Relaxed structures: P-3m1 Rb2PtC2(10-10) on P63/mmc MoS2(0001)

3 cells of Rb2PtC2(10-10) on 10 of MoS2(0001), with [1-210] along [1-100]; the film is strained by +2.8% and +1.9% in the plane and −1.7% along its normal. The learned potential PET-MAD placed the film on the substrate, for up to three pairs of terminations. DFT then relaxed up to 6 Å on each side of the interface, with the rest of the substrate held and the rest of the film rigid, and the same atoms of each slab alone.

The interface (30 C, 40 Mo, 15 Pt, 30 Rb and 80 S atoms), relaxed in r2SCAN+rVV10:
195
Lattice="0 5.4989 0 -15.8738 0 0 0 0 60.48" pbc="T T F"
S -14.288 0.918 7.421
S -11.113 0.918 7.421
S -7.938 0.918 7.421
S -4.763 0.918 7.421
S -1.589 0.918 7.421
S -12.7 3.667 7.421
S -9.525 3.667 7.421
S -6.351 3.667 7.421
S -3.176 3.667 7.421
S -0.001 3.667 7.421
Mo -12.701 1.833 8.976
Mo -9.527 1.833 8.976
Mo -6.352 1.833 8.976
Mo -3.177 1.833 8.976
Mo -0.002 1.833 8.976
Mo -14.289 4.583 8.976
Mo -11.114 4.583 8.976
Mo -7.939 4.583 8.976
Mo -4.764 4.583 8.976
Mo -1.59 4.583 8.976
S -14.289 0.918 10.532
S -11.114 0.918 10.532
S -7.939 0.918 10.532
S -4.764 0.918 10.532
S -1.589 0.918 10.532
S -12.701 3.668 10.532
S -9.526 3.668 10.532
S -6.352 3.668 10.532
S -3.177 3.668 10.532
S -0.002 3.668 10.532
S -12.699 1.833 13.582
S -9.524 1.833 13.582
S -6.349 1.833 13.582
S -3.175 1.833 13.582
S 0 1.833 13.582
S -14.287 4.582 13.582
S -11.112 4.582 13.582
S -7.937 4.582 13.582
S -4.762 4.582 13.582
S -1.587 4.582 13.582
Mo -14.287 0.916 15.137
Mo -11.112 0.916 15.137
Mo -7.937 0.916 15.137
Mo -4.762 0.916 15.137
Mo -1.587 0.916 15.137
Mo -12.699 3.666 15.137
Mo -9.524 3.666 15.137
Mo -6.349 3.666 15.137
Mo -3.175 3.666 15.137
Mo 0 3.666 15.137
S -12.699 1.833 16.693
S -9.524 1.833 16.693
S -6.349 1.833 16.693
S -3.175 1.833 16.693
S 0 1.833 16.693
S -14.287 4.582 16.693
S -11.112 4.582 16.693
S -7.937 4.582 16.693
S -4.762 4.582 16.693
S -1.587 4.582 16.693
S -14.287 0.916 19.783
S -11.112 0.916 19.783
S -7.937 0.916 19.783
S -4.762 0.916 19.783
S -1.587 0.916 19.783
S -12.699 3.666 19.783
S -9.524 3.666 19.783
S -6.349 3.666 19.783
S -3.175 3.666 19.783
S 0 3.666 19.783
Mo -12.699 1.833 21.339
Mo -9.524 1.833 21.339
Mo -6.349 1.833 21.339
Mo -3.175 1.833 21.339
Mo 0 1.833 21.339
Mo -14.287 4.582 21.339
Mo -11.112 4.582 21.339
Mo -7.937 4.582 21.339
Mo -4.762 4.582 21.339
Mo -1.587 4.582 21.339
S -14.287 0.916 22.894
S -11.112 0.916 22.894
S -7.937 0.916 22.894
S -4.762 0.916 22.894
S -1.587 0.916 22.894
S -12.699 3.666 22.894
S -9.524 3.666 22.894
S -6.349 3.666 22.894
S -3.175 3.666 22.894
S 0 3.666 22.894
S -15.869 1.829 25.963
S -12.697 1.829 25.963
S -9.522 1.831 25.961
S -6.346 1.83 25.958
S -3.17 1.832 25.962
S -14.284 4.576 25.966
S -11.11 4.579 25.959
S -7.932 4.578 25.96
S -4.76 4.58 25.96
S -1.581 4.58 25.96
Mo -14.283 0.913 27.519
Mo -11.11 0.909 27.514
Mo -7.93 0.914 27.513
Mo -4.763 0.915 27.514
Mo -1.581 0.911 27.515
Mo -12.69 3.661 27.519
Mo -9.524 3.668 27.514
Mo -6.345 3.658 27.516
Mo -3.169 3.67 27.515
Mo -0.002 3.659 27.52
S -12.69 1.828 29.072
S -9.524 1.836 29.058
S -6.346 1.828 29.076
S -3.169 1.839 29.056
S 0 1.827 29.075
S -14.283 4.567 29.061
S -11.106 4.582 29.076
S -7.93 4.574 29.062
S -4.763 4.578 29.065
S -1.585 4.583 29.076
Rb -3.583 0.377 32.047
Rb -14.18 0.556 32.033
Rb -8.896 0.404 32.051
C -7.163 3.149 33.551
Pt -5.158 3.147 33.561
Pt -15.741 3.236 33.561
C -13.733 3.248 33.559
C -12.455 3.218 33.552
Pt -10.45 3.18 33.562
C -8.442 3.155 33.56
C -3.151 3.162 33.56
C -1.872 3.196 33.552
Rb -11.843 0.444 35.043
Rb -6.546 0.406 35.041
Rb -1.253 0.461 35.044
Rb -14.176 3.191 36.609
Rb -8.884 3.181 36.609
Rb -3.594 3.186 36.609
Pt -15.617 0.438 38.093
C -13.602 0.436 38.088
C -12.34 0.44 38.1
Pt -10.325 0.438 38.093
C -8.311 0.436 38.088
C -7.048 0.44 38.1
Pt -5.034 0.438 38.093
C -3.02 0.436 38.088
C -1.757 0.44 38.1
Rb -11.77 3.188 39.591
Rb -6.479 3.188 39.591
Rb -1.187 3.188 39.591
Rb -14.173 0.435 41.154
Rb -8.882 0.435 41.154
Rb -3.59 0.435 41.154
C -13.602 3.185 42.645
C -8.311 3.185 42.645
C -3.02 3.185 42.645
Pt -15.617 3.187 42.65
C -12.34 3.189 42.657
Pt -10.325 3.187 42.65
C -7.048 3.189 42.657
Pt -5.034 3.187 42.65
C -1.757 3.189 42.657
Rb -11.77 0.438 44.147
Rb -6.479 0.438 44.147
Rb -1.187 0.438 44.147
Rb -14.173 3.185 45.71
Rb -8.882 3.185 45.71
Rb -3.59 3.185 45.71
Pt -15.617 0.438 47.207
C -13.602 0.436 47.201
C -12.34 0.44 47.214
Pt -10.325 0.438 47.207
C -8.311 0.436 47.201
C -7.048 0.44 47.214
Pt -5.034 0.438 47.207
C -3.02 0.436 47.201
C -1.757 0.44 47.214
Rb -11.72 3.194 48.687
Rb -6.429 3.194 48.687
Rb -1.138 3.194 48.687
Rb -14.099 0.449 50.187
Rb -8.807 0.449 50.187
Rb -3.516 0.449 50.187
Pt -15.285 3.2 51.724
C -13.276 3.201 51.716
C -12.004 3.207 51.703
Pt -9.993 3.2 51.724
C -7.985 3.201 51.716
C -6.713 3.207 51.703
Pt -4.702 3.2 51.724
C -2.694 3.201 51.716
C -1.421 3.207 51.703
Rb -11.806 0.463 53.065
Rb -6.515 0.463 53.065
Rb -1.224 0.463 53.065

The strained slab of P-3m1 Rb2PtC2(10-10) alone (30 C, 15 Pt and 30 Rb atoms), relaxed in r2SCAN+rVV10:
75
Lattice="0 5.4989 0 -15.8738 0 0 0 0 34.56" pbc="T T F"
Rb -14.222 0.429 6.852
Rb -8.93 0.431 6.853
Rb -3.638 0.428 6.851
C -13.95 3.177 8.182
C -12.674 3.178 8.174
Pt -10.666 3.18 8.182
C -8.659 3.179 8.181
C -7.383 3.179 8.174
Pt -5.374 3.179 8.181
C -3.367 3.178 8.181
C -2.092 3.178 8.174
Pt -0.083 3.179 8.182
Rb -11.894 0.431 9.732
Rb -6.6 0.431 9.732
Rb -1.31 0.43 9.733
Rb -14.242 3.184 11.229
Rb -8.952 3.184 11.228
Rb -3.66 3.184 11.228
Pt -15.625 0.437 12.729
C -13.61 0.435 12.723
C -12.348 0.439 12.736
Pt -10.333 0.437 12.729
C -8.319 0.435 12.723
C -7.056 0.439 12.736
Pt -5.042 0.437 12.729
C -3.028 0.435 12.723
C -1.765 0.439 12.736
Rb -11.778 3.187 14.226
Rb -6.487 3.187 14.226
Rb -1.195 3.187 14.226
Rb -14.181 0.434 15.789
Rb -8.89 0.434 15.789
Rb -3.598 0.434 15.789
Pt -15.625 3.186 17.286
C -13.61 3.184 17.28
C -12.348 3.188 17.292
Pt -10.333 3.186 17.286
C -8.319 3.184 17.28
C -7.056 3.188 17.292
Pt -5.042 3.186 17.286
C -3.028 3.184 17.28
C -1.765 3.188 17.292
Rb -11.778 0.437 18.783
Rb -6.487 0.437 18.783
Rb -1.195 0.437 18.783
Rb -14.181 3.184 20.346
Rb -8.89 3.184 20.346
Rb -3.598 3.184 20.346
Pt -15.625 0.437 21.842
C -13.61 0.435 21.837
C -12.348 0.439 21.849
Pt -10.333 0.437 21.842
C -8.319 0.435 21.837
C -7.056 0.439 21.849
Pt -5.042 0.437 21.842
C -3.028 0.435 21.837
C -1.765 0.439 21.849
Rb -11.728 3.193 23.322
Rb -6.437 3.193 23.322
Rb -1.146 3.193 23.322
Rb -14.107 0.448 24.822
Rb -8.815 0.448 24.822
Rb -3.524 0.448 24.822
C -12.012 3.206 26.338
C -6.721 3.206 26.338
C -1.429 3.206 26.338
Pt -15.293 3.199 26.359
C -13.284 3.201 26.351
Pt -10.001 3.199 26.359
C -7.993 3.201 26.351
Pt -4.71 3.199 26.359
C -2.702 3.201 26.351
Rb -11.814 0.462 27.7
Rb -6.523 0.462 27.7
Rb -1.232 0.462 27.7
